Relaxed structures from a DFT study of BN adsorbed on Ni/Si-terminated NiSi(111)

They can include metastable forms and reference structures, such as a clean host or a free molecule. Learned potentials proposed many of the starting structures, and made any amorphous part.

A slab (BNNi42Si48), relaxed in rev-vdW-DF2 with the first 51 atoms held:
92
Lattice="12.2077 0 0 -3.6401 9.4845 0 0 0 22.5" pbc="T T F"
Si 10.925 0.632 6
Si 5.643 3.794 6
Si 0.36 6.955 6
Ni 10.224 2.833 6.214
Ni 4.942 5.995 6.214
Ni -0.341 9.156 6.214
Si 5.426 0.475 6.349
Si 0.144 3.637 6.349
Si 7.069 6.798 6.349
Si 1.746 1.488 6.425
Si 8.671 4.65 6.425
Si 3.389 7.811 6.425
Ni 3.874 2.291 6.56
Ni -1.409 5.453 6.56
Ni 5.516 8.614 6.56
Si 8.455 1.331 6.774
Si 3.172 4.492 6.774
Si -2.11 7.654 6.774
Ni 6.365 2.25 7.511
Ni 1.083 5.412 7.511
Ni 8.008 8.573 7.511
Ni -0.119 1.743 7.78
Ni 6.806 4.905 7.78
Ni 1.523 8.066 7.78
Si 9.998 2.662 8.517
Si 4.716 5.824 8.517
Si -0.567 8.985 8.517
Ni 2.372 1.702 8.731
Ni 9.297 4.863 8.731
Ni 4.015 8.025 8.731
Si 6.102 0.357 8.942
Si 4.499 2.505 8.866
Si 0.82 3.518 8.942
Si -0.783 5.667 8.866
Si 7.745 6.68 8.942
Si 6.142 8.828 8.866
Ni 8.229 1.16 9.077
Ni 2.947 4.321 9.077
Ni -2.336 7.483 9.077
Si 0.603 0.2 9.291
Si 7.528 3.361 9.291
Si 2.246 6.522 9.291
Ni 10.721 1.119 10.028
Ni 5.438 4.28 10.028
Ni 0.156 7.441 10.028
Ni 4.236 0.612 10.297
Ni -1.046 3.773 10.297
Ni 5.879 6.934 10.297
Si 2.147 1.531 11.033
Si 9.072 4.692 11.033
Si 3.789 7.854 11.033
Ni 6.763 0.542 11.25
Ni 1.41 3.728 11.202
Ni 8.354 6.877 11.224
Si 8.903 1.362 11.447
Si 5.293 2.364 11.371
Si 3.547 4.484 11.422
Si -1.714 7.631 11.42
Si -0.09 5.531 11.508
Si 6.807 8.689 11.483
Ni 0.377 0.008 11.591
Ni 7.356 3.176 11.591
Ni 2.031 6.319 11.566
Si -0.276 2.222 11.786
Si 6.594 5.393 11.806
Si 1.321 8.541 11.803
Ni -0.798 9.419 12.479
Ni 3.428 2.447 12.571
Ni 9.837 3.164 12.589
Ni 4.42 6.261 12.649
Ni -1.988 5.775 12.865
Ni 4.936 8.95 12.867
Si 6.536 0.303 13.636
Si 8.161 6.543 13.625
Ni 5.78 2.488 13.656
Ni 7.327 8.832 13.727
Ni 0.424 5.927 13.805
Si 7.898 3.249 13.946
Si 2.582 6.865 13.874
Si 9.59 1.266 14.039
Ni -0.307 1.814 14.02
Si -0.68 4.044 13.979
Si 4.217 4.16 13.951
Ni 6.358 5.009 13.997
Si -1.106 7.632 14.046
Ni 1.026 8.43 14.013
Si -2.746 9.329 13.962
Si 5.826 7.221 14.27
Si 4.046 1.081 14.353
Si 1.972 2.301 14.397
B 1.855 5.037 14.654
N 2.652 3.946 14.901

A slab (BNNi42Si48), relaxed in rev-vdW-DF2 with the first 51 atoms held:
92
Lattice="12.2077 0 0 -3.6401 9.4845 0 0 0 22.5" pbc="T T F"
Si 10.925 0.632 6
Si 5.643 3.794 6
Si 0.36 6.955 6
Ni 10.224 2.833 6.214
Ni 4.942 5.995 6.214
Ni -0.341 9.156 6.214
Si 5.426 0.475 6.349
Si 0.144 3.637 6.349
Si 7.069 6.798 6.349
Si 1.746 1.488 6.425
Si 8.671 4.65 6.425
Si 3.389 7.811 6.425
Ni 3.874 2.291 6.56
Ni -1.409 5.453 6.56
Ni 5.516 8.614 6.56
Si 8.455 1.331 6.774
Si 3.172 4.492 6.774
Si -2.11 7.654 6.774
Ni 6.365 2.25 7.511
Ni 1.083 5.412 7.511
Ni 8.008 8.573 7.511
Ni -0.119 1.743 7.78
Ni 6.806 4.905 7.78
Ni 1.523 8.066 7.78
Si 9.998 2.662 8.517
Si 4.716 5.824 8.517
Si -0.567 8.985 8.517
Ni 2.372 1.702 8.731
Ni 9.297 4.863 8.731
Ni 4.015 8.025 8.731
Si 6.102 0.357 8.942
Si 4.499 2.505 8.866
Si 0.82 3.518 8.942
Si -0.783 5.667 8.866
Si 7.745 6.68 8.942
Si 6.142 8.828 8.866
Ni 8.229 1.16 9.077
Ni 2.947 4.321 9.077
Ni -2.336 7.483 9.077
Si 0.603 0.2 9.291
Si 7.528 3.361 9.291
Si 2.246 6.522 9.291
Ni 10.721 1.119 10.028
Ni 5.438 4.28 10.028
Ni 0.156 7.441 10.028
Ni 4.236 0.612 10.297
Ni -1.046 3.773 10.297
Ni 5.879 6.934 10.297
Si 2.147 1.531 11.033
Si 9.072 4.692 11.033
Si 3.789 7.854 11.033
Ni 1.462 3.726 11.202
Ni 8.367 6.86 11.221
Ni 6.701 0.553 11.337
Si 8.845 1.351 11.426
Si 3.587 4.519 11.407
Si -1.708 7.66 11.409
Si 5.174 2.37 11.486
Si -0.117 5.521 11.498
Si 6.845 8.688 11.455
Ni 0.386 0.011 11.582
Ni 7.311 3.17 11.6
Ni 2.016 6.33 11.578
Si -0.286 2.24 11.772
Si 6.578 5.393 11.797
Si 1.29 8.534 11.789
Ni 9.79 3.154 12.529
Ni -0.82 9.459 12.539
Ni 4.462 6.304 12.566
Ni 3.285 2.64 12.836
Ni 4.98 8.899 12.79
Ni -2.019 5.782 12.861
Si 1.271 3.497 13.599
Si 8.168 6.657 13.619
Ni 0.392 5.707 13.731
Ni 7.349 8.879 13.728
Ni 5.681 2.6 13.755
Si 2.955 9.329 13.781
Si 7.922 3.518 13.923
Si 0.925 0.033 13.963
Si 9.609 1.242 13.984
Ni -0.441 1.888 13.965
Ni 6.357 5.123 14.005
Si 2.519 6.369 13.96
Ni 1.051 8.168 13.992
Si 4.165 4.436 14.055
Si -1.14 7.571 14.05
Si 4.179 0.917 14.181
Si -1.087 4.067 14.259
Si 5.808 7.3 14.279
B 7.092 1.557 14.684
N 8.361 2.073 14.976

A slab (BNNi42Si48), relaxed in rev-vdW-DF2 with the first 51 atoms held:
92
Lattice="12.2077 0 0 -3.6401 9.4845 0 0 0 22.5" pbc="T T F"
Si 10.925 0.632 6
Si 5.643 3.794 6
Si 0.36 6.955 6
Ni 10.224 2.833 6.214
Ni 4.942 5.995 6.214
Ni -0.341 9.156 6.214
Si 5.426 0.475 6.349
Si 0.144 3.637 6.349
Si 7.069 6.798 6.349
Si 1.746 1.488 6.425
Si 8.671 4.65 6.425
Si 3.389 7.811 6.425
Ni 3.874 2.291 6.56
Ni -1.409 5.453 6.56
Ni 5.516 8.614 6.56
Si 8.455 1.331 6.774
Si 3.172 4.492 6.774
Si -2.11 7.654 6.774
Ni 6.365 2.25 7.511
Ni 1.083 5.412 7.511
Ni 8.008 8.573 7.511
Ni -0.119 1.743 7.78
Ni 6.806 4.905 7.78
Ni 1.523 8.066 7.78
Si 9.998 2.662 8.517
Si 4.716 5.824 8.517
Si -0.567 8.985 8.517
Ni 2.372 1.702 8.731
Ni 9.297 4.863 8.731
Ni 4.015 8.025 8.731
Si 6.102 0.357 8.942
Si 4.499 2.505 8.866
Si 0.82 3.518 8.942
Si -0.783 5.667 8.866
Si 7.745 6.68 8.942
Si 6.142 8.828 8.866
Ni 8.229 1.16 9.077
Ni 2.947 4.321 9.077
Ni -2.336 7.483 9.077
Si 0.603 0.2 9.291
Si 7.528 3.361 9.291
Si 2.246 6.522 9.291
Ni 10.721 1.119 10.028
Ni 5.438 4.28 10.028
Ni 0.156 7.441 10.028
Ni 4.236 0.612 10.297
Ni -1.046 3.773 10.297
Ni 5.879 6.934 10.297
Si 2.147 1.531 11.033
Si 9.072 4.692 11.033
Si 3.789 7.854 11.033
Ni 6.732 0.573 11.24
Ni 1.439 3.722 11.233
Ni 8.382 6.881 11.168
Si 8.869 1.37 11.424
Si 5.176 2.383 11.445
Si 3.575 4.522 11.411
Si -1.704 7.677 11.416
Si -0.135 5.524 11.509
Si 6.814 8.689 11.483
Ni 0.377 0.013 11.582
Ni 7.321 3.181 11.618
Ni 2.011 6.331 11.581
Si -0.322 2.233 11.798
Si 6.608 5.392 11.803
Si 1.331 8.549 11.781
Ni -0.784 9.47 12.518
Ni 9.787 3.159 12.569
Ni 4.505 6.306 12.554
Ni 3.298 2.624 12.835
Ni 4.944 8.942 12.844
Ni -2.029 5.806 12.925
Si 8.175 6.795 13.48
Si 6.536 0.23 13.625
Si 1.274 3.457 13.618
Ni 5.674 2.48 13.67
Ni 0.444 5.685 13.714
Ni 7.369 8.903 13.741
Si 2.593 6.36 13.94
Si 0.963 0.068 13.955
Si 9.552 1.224 14.026
Ni -0.473 1.9 13.998
Si 4.227 4.404 14.04
Ni 6.425 5.099 14.019
Ni 1.167 8.171 13.974
Si 7.803 2.843 14.09
Si -1.035 7.635 14.064
Si 4.164 0.88 14.243
B 9.208 4.801 14.337
Si 5.795 7.293 14.3
Si -1.025 4.096 14.418
N 8.042 4.357 14.936

A slab (BNNi42Si48), relaxed in rev-vdW-DF2 with the first 51 atoms held:
92
Lattice="12.2077 0 0 -3.6401 9.4845 0 0 0 22.5" pbc="T T F"
Si 10.925 0.632 6
Si 5.643 3.794 6
Si 0.36 6.955 6
Ni 10.224 2.833 6.214
Ni 4.942 5.995 6.214
Ni -0.341 9.156 6.214
Si 5.426 0.475 6.349
Si 0.144 3.637 6.349
Si 7.069 6.798 6.349
Si 1.746 1.488 6.425
Si 8.671 4.65 6.425
Si 3.389 7.811 6.425
Ni 3.874 2.291 6.56
Ni -1.409 5.453 6.56
Ni 5.516 8.614 6.56
Si 8.455 1.331 6.774
Si 3.172 4.492 6.774
Si -2.11 7.654 6.774
Ni 6.365 2.25 7.511
Ni 1.083 5.412 7.511
Ni 8.008 8.573 7.511
Ni -0.119 1.743 7.78
Ni 6.806 4.905 7.78
Ni 1.523 8.066 7.78
Si 9.998 2.662 8.517
Si 4.716 5.824 8.517
Si -0.567 8.985 8.517
Ni 2.372 1.702 8.731
Ni 9.297 4.863 8.731
Ni 4.015 8.025 8.731
Si 6.102 0.357 8.942
Si 4.499 2.505 8.866
Si 0.82 3.518 8.942
Si -0.783 5.667 8.866
Si 7.745 6.68 8.942
Si 6.142 8.828 8.866
Ni 8.229 1.16 9.077
Ni 2.947 4.321 9.077
Ni -2.336 7.483 9.077
Si 0.603 0.2 9.291
Si 7.528 3.361 9.291
Si 2.246 6.522 9.291
Ni 10.721 1.119 10.028
Ni 5.438 4.28 10.028
Ni 0.156 7.441 10.028
Ni 4.236 0.612 10.297
Ni -1.046 3.773 10.297
Ni 5.879 6.934 10.297
Si 2.147 1.531 11.033
Si 9.072 4.692 11.033
Si 3.789 7.854 11.033
Ni 6.721 0.565 11.235
Ni 1.448 3.709 11.214
Si 8.856 1.345 11.409
Si 3.584 4.495 11.41
Si -0.067 5.532 11.438
Ni 8.335 6.902 11.372
Si -1.699 7.675 11.386
Si 6.808 8.72 11.447
Si 5.174 2.376 11.456
Ni 0.394 0.008 11.556
Ni 7.32 3.18 11.627
Ni 2.045 6.323 11.567
Si -0.32 2.221 11.791
Si 6.596 5.369 11.817
Si 1.334 8.543 11.789
Ni 9.767 3.116 12.531
Ni 4.485 6.288 12.568
Ni -0.805 9.454 12.575
Ni -1.952 5.723 12.712
Ni 3.279 2.588 12.83
Ni 4.943 8.938 12.843
Si 6.535 0.24 13.629
Si 1.276 3.477 13.615
Ni 5.682 2.468 13.67
Ni 0.454 5.696 13.684
Ni 7.418 8.959 13.696
Si 0.986 0.351 13.871
Si 2.581 6.407 13.931
Si 8.774 7.186 13.921
Si 9.505 1.222 14.05
Ni -0.551 1.966 14.003
Ni 6.245 4.975 14.021
Si 6.031 7.228 14.025
Si -1.018 7.514 13.963
Ni 1.138 8.188 13.993
Si 7.83 2.926 14.075
Si 4.093 4.353 14.054
Si -1.104 4.135 14.191
Si 4.176 0.902 14.283
B 8.137 5.554 14.791
N 7.848 4.306 15.143

A slab (BNNi42Si48), relaxed in rev-vdW-DF2 with the first 51 atoms held:
92
Lattice="12.2077 0 0 -3.6401 9.4845 0 0 0 22.5" pbc="T T F"
Si 10.925 0.632 6
Si 5.643 3.794 6
Si 0.36 6.955 6
Ni 10.224 2.833 6.214
Ni 4.942 5.995 6.214
Ni -0.341 9.156 6.214
Si 5.426 0.475 6.349
Si 0.144 3.637 6.349
Si 7.069 6.798 6.349
Si 1.746 1.488 6.425
Si 8.671 4.65 6.425
Si 3.389 7.811 6.425
Ni 3.874 2.291 6.56
Ni -1.409 5.453 6.56
Ni 5.516 8.614 6.56
Si 8.455 1.331 6.774
Si 3.172 4.492 6.774
Si -2.11 7.654 6.774
Ni 6.365 2.25 7.511
Ni 1.083 5.412 7.511
Ni 8.008 8.573 7.511
Ni -0.119 1.743 7.78
Ni 6.806 4.905 7.78
Ni 1.523 8.066 7.78
Si 9.998 2.662 8.517
Si 4.716 5.824 8.517
Si -0.567 8.985 8.517
Ni 2.372 1.702 8.731
Ni 9.297 4.863 8.731
Ni 4.015 8.025 8.731
Si 6.102 0.357 8.942
Si 4.499 2.505 8.866
Si 0.82 3.518 8.942
Si -0.783 5.667 8.866
Si 7.745 6.68 8.942
Si 6.142 8.828 8.866
Ni 8.229 1.16 9.077
Ni 2.947 4.321 9.077
Ni -2.336 7.483 9.077
Si 0.603 0.2 9.291
Si 7.528 3.361 9.291
Si 2.246 6.522 9.291
Ni 10.721 1.119 10.028
Ni 5.438 4.28 10.028
Ni 0.156 7.441 10.028
Ni 4.236 0.612 10.297
Ni -1.046 3.773 10.297
Ni 5.879 6.934 10.297
Si 2.147 1.531 11.033
Si 9.072 4.692 11.033
Si 3.789 7.854 11.033
Ni 6.737 0.554 11.242
Ni 8.352 6.881 11.218
Ni 1.42 3.731 11.342
Si 8.874 1.341 11.429
Si 3.584 4.517 11.394
Si -0.108 5.544 11.439
Si -1.731 7.652 11.381
Si 5.212 2.364 11.453
Si 6.821 8.692 11.493
Ni 0.392 0.015 11.605
Ni 7.316 3.165 11.575
Ni 2.036 6.324 11.556
Si -0.332 2.21 11.84
Si 6.608 5.386 11.79
Si 1.353 8.546 11.793
Ni -0.76 9.401 12.434
Ni 9.765 3.143 12.544
Ni 4.466 6.297 12.604
Ni 3.329 2.545 12.714
Ni -1.996 5.768 12.806
Ni 4.95 8.942 12.874
Si 6.532 0.298 13.644
Si 8.187 6.566 13.611
Ni 5.691 2.479 13.721
Ni 0.469 5.771 13.69
Ni 7.378 8.851 13.732
Si 7.841 3.157 13.933
Si 1.77 3.975 13.914
Si 2.592 6.648 13.878
Si 4.238 4.328 13.969
Ni 6.421 5.014 13.984
Si -1.049 7.53 13.983
Ni 1.078 8.298 14
Si -2.661 9.25 14.048
Si 9.55 1.248 14.086
Ni -0.452 1.898 14.095
Si -1.003 4.111 14.058
Si 4.009 0.952 14.328
Si 5.853 7.238 14.265
B 2.001 1.422 14.684
N 1.262 2.585 14.837
